Relaxed surfaces of Sb2Se (P-3m1)

Miller indices refer to the conventional cell with roughly a = 4.2 Å, c = 17.7 Å. A slab's termination, or an adsorbate's site, needn't be the most stable one. Unless it was free, the lattice is the bulk crystal's, which may come from another functional.

A (0001) slab (6 Sb and 3 Se atoms), relaxed in RPBE with the first 6 atoms held:
9
Lattice="4.1688 0 0 -2.0844 3.6103 0 0 0 29.2223" pbc="T T F"
Sb 0 0 2.571
Sb 0 2.407 4.204
Sb 2.084 1.203 10.003
Sb 0 0 11.616
Se 0 2.407 14.158
Sb 2.084 1.203 15.679
Se 0 0 17.534
Sb 0 2.407 19.44
Se 2.084 1.203 20.948

A (0001) slab with N added as an adsorbate (1 N, 18 Sb and 9 Se atoms), relaxed in RPBE with the first 21 atoms held:
28
Lattice="0 7.2206 0 -6.2532 3.6103 0 0 0 29.2223" pbc="T T F"
Se -2.084 1.203 5.809
Se -4.169 4.814 5.809
Se 0 4.814 5.809
Sb -4.169 2.407 7.318
Sb 0 2.407 7.318
Sb -2.084 6.017 7.318
Se 0 0 9.227
Se -2.084 3.61 9.227
Se -4.169 7.221 9.227
Sb -2.084 1.203 11.043
Sb -4.169 4.814 11.043
Sb 0 4.814 11.043
Se -4.169 2.407 12.564
Se 0 2.407 12.564
Se -2.084 6.017 12.564
Sb 0 0 15.106
Sb -2.084 3.61 15.106
Sb -4.169 7.221 15.106
Sb -2.084 1.203 16.719
Sb -4.169 4.814 16.719
Sb 0 4.814 16.719
Sb -0.87 5.363 22.371
Sb -2.995 8.903 22.371
Sb -5.094 5.348 22.987
Sb -2.713 6.629 24.169
Sb -5.013 9.866 24.169
Sb -1.515 3.282 24.461
N -6.045 5.897 24.705

A (0001) slab with N added as an adsorbate (1 N, 18 Sb and 9 Se atoms), relaxed in RPBE with the first 18 atoms held:
28
Lattice="0 7.2206 0 -6.2532 3.6103 0 0 0 29.2223" pbc="T T F"
Sb 0 0 2.571
Sb -2.084 3.61 2.571
Sb -4.169 7.221 2.571
Sb -4.169 2.407 4.204
Sb 0 2.407 4.204
Sb -2.084 6.017 4.204
Sb -2.084 1.203 10.003
Sb -4.169 4.814 10.003
Sb 0 4.814 10.003
Sb 0 0 11.616
Sb -2.084 3.61 11.616
Sb -4.169 7.221 11.616
Se -4.169 2.407 14.158
Se 0 2.407 14.158
Se -2.084 6.017 14.158
Sb -2.084 1.203 15.679
Sb -4.169 4.814 15.679
Sb 0 4.814 15.679
Se 0 7.179 17.415
Se -2.018 3.634 17.524
Se -4.235 7.245 17.524
Sb -4.12 2.566 19.409
Sb -2.133 6.177 19.409
Sb 0 2.412 19.677
Se -3.993 4.769 20.979
Se -2.26 8.38 20.979
N 0 3.681 21.239
Se 0 5.455 21.22

A (0001) slab with N added as an adsorbate (1 N, 18 Sb and 9 Se atoms), relaxed in RPBE with the first 21 atoms held:
28
Lattice="0 7.2206 0 -6.2532 3.6103 0 0 0 29.2223" pbc="T T F"
Se -2.084 1.203 5.809
Se -4.169 4.814 5.809
Se 0 4.814 5.809
Sb -4.169 2.407 7.318
Sb 0 2.407 7.318
Sb -2.084 6.017 7.318
Se 0 0 9.227
Se -2.084 3.61 9.227
Se -4.169 7.221 9.227
Sb -2.084 1.203 11.043
Sb -4.169 4.814 11.043
Sb 0 4.814 11.043
Se -4.169 2.407 12.564
Se 0 2.407 12.564
Se -2.084 6.017 12.564
Sb 0 0 15.106
Sb -2.084 3.61 15.106
Sb -4.169 7.221 15.106
Sb -2.084 1.203 16.719
Sb -4.169 4.814 16.719
Sb 0 4.814 16.719
Sb -3.289 1.899 21.909
Sb -0.304 2.523 22.372
Sb -2.337 6.223 22.372
Sb -0.337 0.195 24.169
Sb -2.189 3.116 24.439
Sb -3.793 7.559 24.439
N -1.938 1.119 25.247

A (0001) slab with N added as an adsorbate (1 N, 18 Sb and 9 Se atoms), relaxed in RPBE with the first 18 atoms held:
28
Lattice="0 7.2206 0 -6.2532 3.6103 0 0 0 29.2223" pbc="T T F"
Sb 0 0 2.571
Sb -2.084 3.61 2.571
Sb -4.169 7.221 2.571
Sb -4.169 2.407 4.204
Sb 0 2.407 4.204
Sb -2.084 6.017 4.204
Sb -2.084 1.203 10.003
Sb -4.169 4.814 10.003
Sb 0 4.814 10.003
Sb 0 0 11.616
Sb -2.084 3.61 11.616
Sb -4.169 7.221 11.616
Se -4.169 2.407 14.158
Se 0 2.407 14.158
Se -2.084 6.017 14.158
Sb -2.084 1.203 15.679
Sb -4.169 4.814 15.679
Sb 0 4.814 15.679
Se -0.003 0.002 17.324
Se -2.08 3.612 17.433
Se -4.168 7.216 17.433
N -0.049 0.028 19.239
Sb -0.049 2.149 20.013
Sb -4.471 2.581 20.033
Sb -1.886 6.189 20.013
Se -2.06 1.189 21.554
Se -4.29 4.803 21.562
Se -0.051 4.924 21.562

A (0001) slab (18 Sb and 9 Se atoms), relaxed in RPBE with the first 18 atoms held:
27
Lattice="0 7.2206 0 -6.2532 3.6103 0 0 0 29.2223" pbc="T T F"
Sb 0 0 2.571
Sb -2.084 3.61 2.571
Sb -4.169 7.221 2.571
Sb -4.169 2.407 4.204
Sb 0 2.407 4.204
Sb -2.084 6.017 4.204
Sb -2.084 1.203 10.003
Sb -4.169 4.814 10.003
Sb 0 4.814 10.003
Sb 0 0 11.616
Sb -2.084 3.61 11.616
Sb -4.169 7.221 11.616
Se -4.169 2.407 14.158
Se 0 2.407 14.158
Se -2.084 6.017 14.158
Sb -2.084 1.203 15.679
Sb -4.169 4.814 15.679
Sb 0 4.814 15.679
Se 0 0.002 17.541
Se -2.084 3.611 17.539
Se -4.169 7.221 17.539
Sb -4.169 2.41 19.442
Sb 0 2.409 19.44
Sb -2.084 6.02 19.442
Se -2.084 1.205 20.954
Se -4.169 4.815 20.954
Se 0 4.816 20.954

A (0001) slab with C added as an adsorbate (1 C, 18 Sb and 9 Se atoms), relaxed in RPBE with the first 18 atoms held:
28
Lattice="0 7.2206 0 -6.2532 3.6103 0 0 0 29.2223" pbc="T T F"
Sb 0 0 2.571
Sb -2.084 3.61 2.571
Sb -4.169 7.221 2.571
Sb -4.169 2.407 4.204
Sb 0 2.407 4.204
Sb -2.084 6.017 4.204
Sb -2.084 1.203 10.003
Sb -4.169 4.814 10.003
Sb 0 4.814 10.003
Sb 0 0 11.616
Sb -2.084 3.61 11.616
Sb -4.169 7.221 11.616
Se -4.169 2.407 14.158
Se 0 2.407 14.158
Se -2.084 6.017 14.158
Sb -2.084 1.203 15.679
Sb -4.169 4.814 15.679
Sb 0 4.814 15.679
Se -1.967 3.629 17.439
Se -4.205 7.247 17.527
Se -0.165 7.194 17.694
Sb -4.281 9.42 19.292
Sb -1.77 5.923 19.452
Sb -0.291 2.096 20.158
C -6.109 9.23 20.617
Se -2.498 8.167 21.079
Se -5.384 3.61 21.61
Se -0.302 4.167 21.906

A (0001) slab with C added as an adsorbate (1 C, 18 Sb and 9 Se atoms), relaxed in RPBE with the first 21 atoms held:
28
Lattice="0 7.2206 0 -6.2532 3.6103 0 0 0 29.2223" pbc="T T F"
Se -2.084 1.203 5.809
Se -4.169 4.814 5.809
Se 0 4.814 5.809
Sb -4.169 2.407 7.318
Sb 0 2.407 7.318
Sb -2.084 6.017 7.318
Se 0 0 9.227
Se -2.084 3.61 9.227
Se -4.169 7.221 9.227
Sb -2.084 1.203 11.043
Sb -4.169 4.814 11.043
Sb 0 4.814 11.043
Se -4.169 2.407 12.564
Se 0 2.407 12.564
Se -2.084 6.017 12.564
Sb 0 0 15.106
Sb -2.084 3.61 15.106
Sb -4.169 7.221 15.106
Sb -2.084 1.203 16.719
Sb -4.169 4.814 16.719
Sb 0 4.814 16.719
Sb -6.196 6.749 22.393
Sb -4.774 9.211 22.393
Sb -2.374 6.184 22.999
Sb -1.946 3.737 24.513
Sb -0.041 7.038 24.513
Sb -4.407 7.358 24.562
C -1.407 5.626 25.199

A (0001) slab with C added as an adsorbate (1 C, 18 Sb and 9 Se atoms), relaxed in RPBE with the first 18 atoms held:
28
Lattice="0 7.2206 0 -6.2532 3.6103 0 0 0 29.2223" pbc="T T F"
Sb 0 0 2.571
Sb -2.084 3.61 2.571
Sb -4.169 7.221 2.571
Sb -4.169 2.407 4.204
Sb 0 2.407 4.204
Sb -2.084 6.017 4.204
Sb -2.084 1.203 10.003
Sb -4.169 4.814 10.003
Sb 0 4.814 10.003
Sb 0 0 11.616
Sb -2.084 3.61 11.616
Sb -4.169 7.221 11.616
Se -4.169 2.407 14.158
Se 0 2.407 14.158
Se -2.084 6.017 14.158
Sb -2.084 1.203 15.679
Sb -4.169 4.814 15.679
Sb 0 4.814 15.679
Se -6.252 3.61 17.341
Se -2.085 3.611 17.365
Se -4.169 7.221 17.365
C -6.25 3.608 19.251
Sb -4.476 2.584 20.186
Sb -6.249 5.655 20.188
Sb -1.769 6.195 20.188
Se -1.952 1.127 21.757
Se -4.293 4.737 21.757
Se -6.249 8.571 21.757

A (0001) slab (18 Sb and 9 Se atoms), relaxed in RPBE with the first 21 atoms held:
27
Lattice="0 7.2206 0 -6.2532 3.6103 0 0 0 29.2223" pbc="T T F"
Se -2.084 1.203 5.809
Se -4.169 4.814 5.809
Se 0 4.814 5.809
Sb -4.169 2.407 7.318
Sb 0 2.407 7.318
Sb -2.084 6.017 7.318
Se 0 0 9.227
Se -2.084 3.61 9.227
Se -4.169 7.221 9.227
Sb -2.084 1.203 11.043
Sb -4.169 4.814 11.043
Sb 0 4.814 11.043
Se -4.169 2.407 12.564
Se 0 2.407 12.564
Se -2.084 6.017 12.564
Sb 0 0 15.106
Sb -2.084 3.61 15.106
Sb -4.169 7.221 15.106
Sb -2.084 1.203 16.719
Sb -4.169 4.814 16.719
Sb 0 4.814 16.719
Sb -2.707 6.377 22.478
Sb -0.196 3.219 22.624
Sb -4.97 9.391 22.624
Sb -2.16 4.353 24.4
Sb -0.681 6.915 24.4
Sb -4.42 7.366 24.544

A (0001) slab with H added as an adsorbate (1 H, 18 Sb and 9 Se atoms), relaxed in RPBE with the first 18 atoms held:
28
Lattice="0 7.2206 0 -6.2532 3.6103 0 0 0 29.2223" pbc="T T F"
Sb 0 0 2.571
Sb -2.084 3.61 2.571
Sb -4.169 7.221 2.571
Sb -4.169 2.407 4.204
Sb 0 2.407 4.204
Sb -2.084 6.017 4.204
Sb -2.084 1.203 10.003
Sb -4.169 4.814 10.003
Sb 0 4.814 10.003
Sb 0 0 11.616
Sb -2.084 3.61 11.616
Sb -4.169 7.221 11.616
Se -4.169 2.407 14.158
Se 0 2.407 14.158
Se -2.084 6.017 14.158
Sb -2.084 1.203 15.679
Sb -4.169 4.814 15.679
Sb 0 4.814 15.679
Se -2.095 3.616 17.435
Se -4.158 7.227 17.435
Se 0 7.209 17.435
Sb -4.169 2.407 19.354
Sb -2.084 6.017 19.354
Sb 0 2.407 20.592
Se -3.797 4.599 21.042
Se 0 5.243 21.042
Se -2.456 8.21 21.042
H 0 2.407 22.324

A (0001) slab with H added as an adsorbate (1 H, 18 Sb and 9 Se atoms), relaxed in RPBE with the first 18 atoms held:
28
Lattice="0 7.2206 0 -6.2532 3.6103 0 0 0 29.2223" pbc="T T F"
Sb 0 0 2.571
Sb -2.084 3.61 2.571
Sb -4.169 7.221 2.571
Sb -4.169 2.407 4.204
Sb 0 2.407 4.204
Sb -2.084 6.017 4.204
Sb -2.084 1.203 10.003
Sb -4.169 4.814 10.003
Sb 0 4.814 10.003
Sb 0 0 11.616
Sb -2.084 3.61 11.616
Sb -4.169 7.221 11.616
Se -4.169 2.407 14.158
Se 0 2.407 14.158
Se -2.084 6.017 14.158
Sb -2.084 1.203 15.679
Sb -4.169 4.814 15.679
Sb 0 4.814 15.679
Se -2.058 3.606 17.559
Se -0.042 7.19 17.617
Se -4.156 7.266 17.583
Sb -1.969 6.053 19.403
Sb -4.178 9.545 19.428
Sb -0.059 2.405 19.492
Se -0.019 4.8 20.942
Se -2.107 8.396 20.946
Se -4.507 4.66 21.32
H -5.596 4.042 22.138

A (01-11) slab (18 Sb and 9 Se atoms), relaxed in r2SCAN+D4 with the first 11 atoms held:
27
Lattice="4.1688 0 0 -2.0844 17.8535 0 0 0 24.7425" pbc="T T F"
Se 0 3.691 10.531
Se 0 14.893 10.676
Sb 2.084 6.506 11.179
Sb 2.084 16.587 11.555
Sb 0 8.289 12.039
Se 2.084 0.73 12.371
Sb 2.084 11.024 12.703
Sb 0 2.727 13.188
Sb 0 12.807 13.564
Se 2.084 4.421 14.067
Se 2.084 15.623 14.211
Se 2.084 14.102 7.346
Sb 0 4.874 8.116
Sb 0 15.594 8.068
Sb 2.084 6.855 8.364
Se 2.084 17.846 9.189
Sb 0 9.795 9.328
Sb 2.084 1.885 9.695
Sb 2.084 11.641 9.815
Sb 0 7.673 14.928
Sb 0 17.428 15.047
Sb 2.084 9.519 15.414
Se 0 1.467 15.553
Sb 0 12.459 16.379
Sb 2.084 14.44 16.626
Sb 2.084 3.719 16.674
Se 0 5.211 17.397

A (11-21) slab (72 Sb and 36 Se atoms), relaxed in r2SCAN+D4 with the first 40 atoms held:
108
Lattice="14.4412 0 0 3.6103 17.6085 0 0 0 26.3973" pbc="T T F"
Sb 6.017 6.677 10.978
Sb 13.238 6.677 10.978
Sb 8.424 9.204 11.279
Sb 15.645 9.204 11.279
Sb 3.61 10.765 11.466
Sb 10.831 10.765 11.466
Se 6.017 13.373 11.776
Se 13.238 13.373 11.776
Sb 8.424 14.844 11.952
Sb 15.645 14.844 11.952
Se 3.61 16.622 12.164
Se 10.831 16.622 12.164
Sb 2.407 0.791 12.376
Sb 9.627 0.791 12.376
Se 4.814 2.262 12.551
Se 12.034 2.262 12.551
Sb 7.221 4.87 12.862
Sb 14.441 4.87 12.862
Sb 2.407 6.431 13.048
Sb 9.627 6.431 13.048
Sb 4.814 8.957 13.349
Sb 12.034 8.957 13.349
Sb 7.221 10.518 13.535
Sb 14.441 10.518 13.535
Se 9.627 13.126 13.846
Se 16.848 13.126 13.846
Sb 4.814 14.597 14.022
Sb 12.034 14.597 14.022
Se 7.221 16.375 14.234
Se 14.441 16.375 14.234
Sb 6.017 0.544 14.445
Sb 13.238 0.544 14.445
Se 1.203 2.015 14.621
Se 8.424 2.015 14.621
Sb 3.61 4.623 14.932
Sb 10.831 4.623 14.932
Sb 6.017 6.184 15.118
Sb 13.238 6.184 15.118
Sb 8.424 8.711 15.419
Sb 15.645 8.711 15.419
Sb 6.849 8.805 7.323
Sb 14.07 8.805 7.323
Sb 2.14 10.294 7.325
Sb 9.36 10.294 7.325
Se 5.884 13.913 7.706
Se 13.105 13.913 7.706
Sb 8.098 15.226 7.918
Sb 15.319 15.226 7.918
Se 3.592 17.101 8.038
Se 10.812 17.101 8.038
Sb 2.694 1.49 8.233
Sb 9.914 1.49 8.233
Se 4.927 2.73 8.401
Se 12.148 2.73 8.401
Sb 7.225 6.174 8.426
Sb 14.446 6.174 8.426
Sb 2.812 6.455 8.56
Sb 10.032 6.455 8.56
Sb 3.995 9.017 9.086
Sb 11.216 9.017 9.086
Sb 7.313 10.879 9.254
Sb 14.533 10.879 9.254
Se 9.484 13.667 9.584
Se 16.705 13.667 9.584
Sb 4.626 15.22 9.655
Sb 11.847 15.22 9.655
Se 7.232 16.904 9.831
Se 14.452 16.904 9.831
Sb 6.223 0.992 9.998
Sb 13.444 0.992 9.998
Se 1.345 2.542 10.223
Se 8.565 2.542 10.223
Sb 3.684 5.01 10.851
Sb 10.904 5.01 10.851
Sb 3.537 10.378 15.546
Sb 10.757 10.378 15.546
Se 5.876 12.845 16.174
Se 13.096 12.845 16.174
Sb 8.218 14.396 16.4
Sb 15.439 14.396 16.4
Se 3.599 16.092 16.566
Se 10.82 16.092 16.566
Sb 2.594 0.167 16.743
Sb 9.815 0.167 16.743
Se 4.957 1.721 16.813
Se 12.178 1.721 16.813
Sb 7.128 4.509 17.143
Sb 14.349 4.509 17.143
Sb 3.226 6.371 17.312
Sb 10.446 6.371 17.312
Sb 4.409 8.933 17.837
Sb 11.629 8.933 17.837
Sb 7.216 9.214 17.971
Sb 14.436 9.214 17.971
Se 9.514 12.658 17.997
Se 16.734 12.658 17.997
Sb 4.527 13.897 18.164
Sb 11.747 13.897 18.164
Se 7.239 15.896 18.359
Se 14.46 15.896 18.359
Sb 6.343 0.162 18.479
Sb 13.564 0.162 18.479
Se 1.337 1.475 18.692
Se 8.557 1.475 18.692
Sb 5.081 5.094 19.072
Sb 12.301 5.094 19.072
Sb 7.592 6.583 19.074
Sb 14.813 6.583 19.074

A (11-23) slab (72 Sb and 36 Se atoms), relaxed in r2SCAN+D4 with the first 40 atoms held:
108
Lattice="14.4412 0 0 3.6103 18.5692 0 0 0 26.0059" pbc="T T F"
Sb 6.017 6.332 11.015
Sb 13.238 6.332 11.015
Sb 2.407 0.282 11.065
Sb 9.627 0.282 11.065
Se 9.627 13.383 11.323
Se 16.848 13.383 11.323
Se 4.814 1.677 11.564
Se 12.034 1.677 11.564
Sb 4.814 14.778 11.822
Sb 12.034 14.778 11.822
Sb 8.424 8.728 11.872
Sb 15.645 8.728 11.872
Sb 7.221 4.15 12.449
Sb 14.441 4.15 12.449
Sb 3.61 10.208 12.402
Sb 10.831 10.208 12.402
Se 7.221 16.463 12.425
Se 14.441 16.463 12.425
Sb 2.407 5.63 12.978
Sb 9.627 5.63 12.978
Sb 9.627 18.149 13.028
Sb 16.848 18.149 13.028
Se 6.017 12.681 13.286
Se 13.238 12.681 13.286
Se 1.203 0.975 13.527
Se 8.424 0.975 13.527
Sb 4.814 8.026 13.835
Sb 12.034 8.026 13.835
Sb 8.424 14.076 13.785
Sb 15.645 14.076 13.785
Sb 3.61 3.448 14.411
Sb 10.831 3.448 14.411
Sb 7.221 9.506 14.364
Sb 14.441 9.506 14.364
Se 3.61 15.762 14.388
Se 10.831 15.762 14.388
Sb 6.017 4.928 14.941
Sb 13.238 4.928 14.941
Sb 6.017 17.447 14.991
Sb 13.238 17.447 14.991
Sb 2.468 1.783 7.491
Sb 9.689 1.783 7.491
Se 9.6 14.473 7.616
Se 16.82 14.473 7.616
Se 4.694 3.071 7.729
Se 11.915 3.071 7.729
Sb 6.888 9.216 7.893
Sb 14.109 9.216 7.893
Sb 4.502 15.859 8.017
Sb 11.723 15.859 8.017
Sb 2.178 10.654 8.217
Sb 9.399 10.654 8.217
Sb 7.241 6.409 8.418
Sb 14.461 6.409 8.418
Se 7.142 18.133 8.42
Se 14.363 18.133 8.42
Sb 2.82 6.71 8.633
Sb 10.041 6.71 8.633
Sb 5.805 1.097 9.11
Sb 13.026 1.097 9.11
Se 5.878 13.993 9.335
Se 13.099 13.993 9.335
Se 1.225 2.498 9.702
Se 8.445 2.498 9.702
Sb 4.045 9.074 9.693
Sb 11.265 9.074 9.693
Sb 8.429 15.302 9.854
Sb 15.65 15.302 9.854
Sb 7.368 10.821 10.237
Sb 14.589 10.821 10.237
Se 3.617 17.046 10.207
Se 10.837 17.046 10.207
Sb 3.658 4.765 10.524
Sb 10.879 4.765 10.524
Se 2.426 11.952 15.118
Se 9.647 11.952 15.118
Se 4.78 0.273 15.201
Se 12 0.273 15.201
Sb 8.229 7.246 15.868
Sb 15.449 7.246 15.868
Sb 4.97 13.391 15.946
Sb 12.19 13.391 15.946
Sb 3.625 8.881 16.319
Sb 10.846 8.881 16.319
Se 7.392 14.818 16.471
Se 14.612 14.818 16.471
Sb 6.938 2.785 16.694
Sb 14.159 2.785 16.694
Sb 10.184 16.563 16.987
Sb 17.405 16.563 16.987
Sb 2.794 4.102 17.067
Sb 10.014 4.102 17.067
Se 6.056 11.38 17.182
Se 13.277 11.38 17.182
Se 5.065 18.107 17.327
Se 12.285 18.107 17.327
Sb 8.43 12.608 17.401
Sb 15.651 12.608 17.401
Sb 6.008 7.966 17.779
Sb 13.228 7.966 17.779
Sb 4.5 2 18.075
Sb 11.721 2 18.075
Se 3.73 14.428 18.168
Se 10.951 14.428 18.168
Sb 4.485 5.814 18.713
Sb 11.705 5.814 18.713
Sb 6.395 3.816 19.29
Sb 13.615 3.816 19.29

A (0 1 -1 11) slab (48 Sb and 24 Se atoms), relaxed in r2SCAN+D4 with the first 36 atoms held:
72
Lattice="4.1688 0 0 -2.0844 43.3918 0 0 0 28.5125" pbc="T T F"
Se 2.084 13.434 11.504
Sb 2.084 23.937 11.541
Sb 2.084 34.407 11.653
Sb 0 1.481 11.773
Se 0 6.608 12.074
Sb 0 11.735 12.375
Sb 0 22.202 12.495
Sb 0 32.672 12.607
Se 0 43.175 12.644
Se 0 16.738 12.959
Sb 0 27.241 12.996
Sb 0 37.711 13.108
Sb 2.084 4.786 13.228
Se 2.084 9.913 13.529
Sb 2.084 15.04 13.83
Sb 2.084 25.506 13.95
Se 0 3.087 14.099
Sb 2.084 35.976 14.062
Se 2.084 20.042 14.414
Sb 2.084 30.545 14.451
Sb 2.084 41.015 14.563
Sb 0 8.09 14.683
Se 0 13.217 14.984
Sb 0 18.344 15.285
Sb 0 28.81 15.405
Sb 0 39.28 15.516
Se 2.084 6.391 15.553
Se 0 23.346 15.869
Sb 0 33.849 15.906
Sb 2.084 0.928 16.017
Sb 2.084 11.394 16.137
Se 2.084 16.521 16.438
Sb 2.084 21.648 16.739
Sb 2.084 32.115 16.859
Se 0 9.696 17.008
Sb 2.084 42.585 16.971
Se 0 3.679 7.221
Sb 0 24.361 7.54
Sb 2.084 1.936 8.201
Se 2.084 6.935 8.514
Sb 2.084 22.779 8.662
Sb 2.084 27.846 8.795
Se 0 0.197 9.216
Sb 0 5.295 9.318
Sb 0 26.151 9.78
Se 0 10.148 10.057
Sb 0 31.126 10.206
Sb 0 20.404 10.279
Se 2.084 3.263 10.54
Sb 0 41.571 10.501
Sb 2.084 8.485 10.931
Sb 2.084 18.718 11.147
Sb 2.084 29.417 11.192
Se 2.084 40.083 11.4
Se 2.084 26.439 17.112
Sb 2.084 37.104 17.321
Sb 0 4.412 17.365
Sb 0 14.644 17.581
Se 0 19.867 17.972
Sb 0 24.95 18.011
Sb 2.084 2.726 18.233
Sb 0 35.395 18.307
Se 2.084 12.982 18.455
Sb 0 40.37 18.732
Sb 2.084 17.835 19.195
Se 2.084 22.933 19.297
Sb 2.084 38.675 19.718
Sb 0 0.351 19.85
Se 0 16.194 19.999
Sb 0 21.194 20.312
Sb 0 42.161 20.973
Se 2.084 19.451 21.292

A (11-22) slab (72 Sb and 36 Se atoms), relaxed in r2SCAN+D4 with the first 38 atoms held:
108
Lattice="14.4412 0 0 0 17.9748 0 0 0 26.4454" pbc="T T F"
Se 0 17.008 11.195
Se 7.221 17.008 11.195
Sb 1.203 9.258 11.49
Sb 8.424 9.258 11.49
Sb 2.407 0.775 11.61
Sb 9.627 0.775 11.61
Sb 3.61 10.787 11.855
Sb 10.831 10.787 11.855
Se 4.814 2.216 11.954
Se 12.034 2.216 11.954
Se 6.017 13.342 12.464
Se 13.238 13.342 12.464
Sb 0 4.77 12.563
Sb 7.221 4.77 12.563
Sb 1.203 14.783 12.807
Sb 8.424 14.783 12.807
Sb 2.407 6.3 12.928
Sb 9.627 6.3 12.928
Se 3.61 16.525 13.223
Se 10.831 16.525 13.223
Sb 4.814 8.775 13.518
Sb 12.034 8.775 13.518
Sb 6.017 0.291 13.638
Sb 13.238 0.291 13.638
Sb 0 10.304 13.882
Sb 7.221 10.304 13.882
Se 1.203 1.732 13.982
Se 8.424 1.732 13.982
Se 2.407 12.859 14.491
Se 9.627 12.859 14.491
Sb 3.61 4.287 14.591
Sb 10.831 4.287 14.591
Sb 4.814 14.3 14.835
Sb 12.034 14.3 14.835
Sb 6.017 5.816 14.955
Sb 13.238 5.816 14.955
Se 0 16.041 15.25
Se 7.221 16.041 15.25
Se 14.402 0.062 7.284
Sb 1.227 9.031 7.412
Sb 8.202 10.568 7.365
Sb 2.401 2.021 7.707
Se 11.811 3.098 7.85
Sb 9.884 8.311 7.812
Sb 9.595 1.806 7.872
Sb 3.003 11.219 7.875
Sb 10.596 12.116 7.891
Se 4.787 3.284 8.022
Sb 2.661 6.662 8.272
Sb 0.134 5.323 8.46
Se 13.263 14.384 8.489
Se 5.869 14.209 8.577
Sb 0.822 16.07 8.737
Sb 8.454 6.08 8.854
Sb 8.055 15.499 8.865
Se 3.403 17.941 8.972
Se 10.734 17.702 9.067
Sb 11.797 9.882 9.335
Sb 0.479 11.005 9.313
Sb 13.056 1.263 9.364
Sb 5.76 1.438 9.52
Sb 4.741 9.612 9.507
Se 1.093 3.08 9.787
Sb 7.087 11.247 9.898
Se 8.401 2.768 10.025
Se 9.686 13.585 10.03
Sb 10.704 5.118 10.558
Sb 3.785 5.35 10.567
Se 2.416 13.806 10.616
Sb 13.255 6.648 10.687
Sb 12.075 15.127 10.66
Sb 6.317 6.831 10.801
Sb 4.73 15.113 10.857
Sb 8.124 8.243 15.644
Sb 9.711 17.937 15.588
Se 12.025 1.268 15.829
Sb 1.186 8.426 15.758
Sb 2.366 17.922 15.785
Sb 10.656 9.724 15.878
Sb 3.737 9.956 15.888
Se 4.755 1.489 16.416
Se 6.041 12.306 16.421
Sb 7.354 3.827 16.547
Se 13.348 11.995 16.659
Sb 9.7 5.462 16.939
Sb 8.681 13.637 16.925
Sb 13.962 4.069 17.132
Sb 2.644 5.192 17.11
Sb 1.385 13.811 17.081
Se 3.708 15.347 17.379
Se 11.039 15.108 17.474
Sb 5.987 8.994 17.591
Sb 6.386 17.55 17.581
Sb 13.619 16.979 17.708
Se 8.573 0.865 17.869
Se 1.178 0.69 17.957
Sb 14.307 9.751 17.986
Sb 11.78 8.412 18.173
Se 9.654 11.79 18.424
Sb 3.846 2.958 18.555
Sb 11.438 3.856 18.571
Sb 4.557 6.763 18.633
Se 2.63 11.976 18.596
Sb 4.846 13.269 18.574
Sb 12.041 13.053 18.738
Sb 13.214 6.043 19.034
Sb 6.239 4.506 19.081
Se 0.039 15.012 19.161

A (0 1 -1 12) slab (48 Sb and 24 Se atoms), relaxed in r2SCAN+D4 with the first 36 atoms held:
72
Lattice="4.1688 0 0 0 46.7187 0 0 0 28.509" pbc="T T F"
Se 2.084 40.131 11.698
Se 0 23.175 11.911
Sb 0 12.676 12.201
Sb 0 28.193 12.339
Sb 0 2.207 12.415
Sb 0 17.728 12.545
Se 0 33.327 12.48
Sb 0 38.461 12.621
Sb 0 7.26 12.759
Se 0 43.479 13.049
Se 2.084 26.523 13.262
Sb 2.084 16.024 13.552
Sb 2.084 31.541 13.69
Sb 2.084 5.555 13.766
Se 2.084 36.675 13.831
Sb 2.084 21.076 13.896
Sb 2.084 41.809 13.972
Sb 2.084 10.608 14.11
Se 2.084 0.109 14.4
Se 0 29.871 14.613
Sb 0 19.372 14.903
Sb 0 34.889 15.041
Sb 0 8.903 15.118
Sb 0 24.424 15.247
Se 0 40.023 15.182
Sb 0 45.157 15.324
Sb 0 13.955 15.461
Se 0 3.456 15.751
Se 2.084 33.219 15.964
Sb 2.084 22.72 16.254
Sb 2.084 38.237 16.392
Sb 2.084 12.251 16.469
Se 2.084 43.371 16.533
Sb 2.084 27.772 16.598
Sb 2.084 1.786 16.675
Sb 2.084 17.303 16.812
Sb 0 4.206 7.369
Se 0 30.29 7.7
Sb 2.084 2.603 8.487
Sb 2.084 7.718 8.524
Sb 2.084 28.559 8.78
Se 2.084 33.588 8.891
Sb 0 6.054 9.563
Sb 0 31.95 9.732
Sb 0 11.049 9.847
Se 0 26.865 9.827
Sb 0 0.302 10.285
Se 0 36.818 10.357
Sb 2.084 9.366 10.877
Se 2.084 29.98 11.022
Sb 2.084 45.337 11.129
Sb 2.084 14.383 11.199
Sb 2.084 24.742 11.167
Sb 2.084 3.804 11.261
Sb 2.084 35.158 11.271
Se 2.084 6.555 16.79
Se 0 36.575 17.31
Sb 0 26.132 17.508
Sb 0 41.524 17.73
Sb 0 5.129 17.819
Sb 0 15.597 17.813
Se 0 0.046 17.961
Sb 0 20.632 18.046
Se 2.084 39.903 18.666
Sb 2.084 18.984 19.118
Se 2.084 3.182 19.171
Sb 2.084 44.771 19.244
Sb 2.084 24.053 19.297
Se 0 43.167 20.105
Sb 0 1.453 20.249
Sb 0 22.428 20.3
Se 2.084 46.479 21.286
